Relaxed surfaces of RbNb3O8 (P21/m)

Miller indices refer to the conventional cell with roughly a = 8.4 Å, b = 9.1 Å, c = 5.3 Å, beta = 78.0°. A slab's termination, or an adsorbate's site, needn't be the most stable one. Unless it was free, the lattice is the bulk crystal's, which may come from another functional.

A (100) slab (12 Nb, 32 O and 4 Rb atoms), relaxed in r2SCAN:
48
Lattice="5.3249 0 0 0 8.9237 0 0 0 30.545" pbc="T T F"
Rb 3.548 6.693 8.219
O 1.238 5.099 8.578
O 1.238 8.287 8.578
O 1.445 2.231 9.24
O 4.211 0.831 9.27
O 4.211 3.631 9.27
Nb 0.685 0.464 9.791
Nb 0.685 3.998 9.791
Nb 3.424 2.231 10.42
O 2.993 6.693 11.049
O 2.252 0.766 11.221
O 2.252 3.696 11.221
O 0.254 5.236 11.331
O 0.254 8.149 11.331
O 4.818 2.231 11.511
Nb 4.411 6.693 12.119
Nb 1.826 4.924 12.761
Nb 1.826 8.461 12.761
O 3.623 5.318 13.305
O 1.039 6.693 13.333
O 3.623 8.068 13.305
O 1.23 0.622 13.957
O 1.23 3.84 13.957
Rb 4.273 2.231 14.569
Rb 4.823 6.693 15.976
O 2.541 5.083 16.588
O 2.541 8.302 16.588
O 0.148 0.856 17.24
O 2.732 2.231 17.212
O 0.148 3.606 17.24
Nb 1.944 0.462 17.784
Nb 1.944 4 17.784
Nb 4.685 2.231 18.426
O 4.277 6.693 19.034
O 3.517 0.774 19.214
O 3.517 3.687 19.214
O 1.519 5.227 19.324
O 1.519 8.158 19.324
O 0.778 2.231 19.496
Nb 0.347 6.693 20.125
Nb 3.086 4.926 20.754
Nb 3.086 8.46 20.754
O 4.884 5.293 21.275
O 2.326 6.693 21.305
O 4.884 8.093 21.275
O 2.533 0.637 21.967
O 2.533 3.825 21.967
Rb 0.223 2.231 22.326
